Relaxed point defects in MgHfSe3 (R-3)

Each is one defect in a periodic cell, named by the atoms that it adds and removes. Nearby atoms may have rearranged, and its site needn't be the most stable one. Unless it was free, the lattice is the bulk crystal's, which may come from another functional.

One interstitial Cu atom (CuHf10Mg10Se30), relaxed in r2SCAN+rVV10 with the lattice free:
51
Lattice="-6.6676 3.8431 -6.1485 -0.0016 -11.5563 -0.0154 -10.014 -21.1798 6.1352" pbc="T T T"
Mg -6.678 -3.867 -5.877
Se -8.797 -11.736 -4.724
Se -8.918 -7.615 -4.598
Se -5.447 -5.859 -4.624
Se -9.015 -3.933 -4.607
Se -5.548 -1.81 -4.645
Se -5.701 1.852 -4.619
Hf -10.032 -13.55 -3.166
Hf -6.671 -7.684 -3.214
Hf -6.628 -11.599 -3.004
Hf -10.015 -5.783 -2.963
Hf -3.333 -5.797 -2.96
Cu -9.407 -10.653 -2.728
Se -4.454 -11.695 -1.555
Se -4.342 -3.796 -1.557
Se -11.231 -19.202 -1.547
Se -11.017 -15.368 -1.523
Se -7.898 -13.428 -1.544
Se -11.155 -11.685 -1.497
Se -7.645 -9.608 -1.522
Se -4.592 -7.649 -1.529
Se -7.801 -5.938 -1.526
Mg -13.355 -15.407 -0.269
Mg -6.671 -15.42 -0.308
Mg -3.347 -9.636 -0.272
Mg -10.036 -21.129 -0.155
Mg -3.358 -13.485 0.205
Mg -13.353 -19.252 0.27
Mg -9.993 -13.484 0.292
Mg -6.673 -7.644 0.328
Se -12.356 -25.107 1.515
Se -8.902 -22.973 1.534
Se -12.234 -17.203 1.541
Se -5.551 -17.168 1.526
Se -8.805 -15.496 1.509
Se -5.667 -13.54 1.54
Se -5.458 -9.693 1.52
Se -12.132 -21.228 1.56
Se -9.01 -19.312 1.563
Hf -13.355 -23.117 2.934
Hf -6.672 -23.096 2.945
Hf -10.036 -17.331 2.988
Hf -6.743 -15.397 3.138
Hf -10.002 -21.188 3.212
Se -11.007 -30.754 4.62
Se -11.14 -27.084 4.615
Se -7.643 -24.967 4.6
Se -11.248 -23.046 4.602
Se -7.783 -21.314 4.617
Se -7.896 -17.243 4.615
Mg -9.952 -25.01 5.811
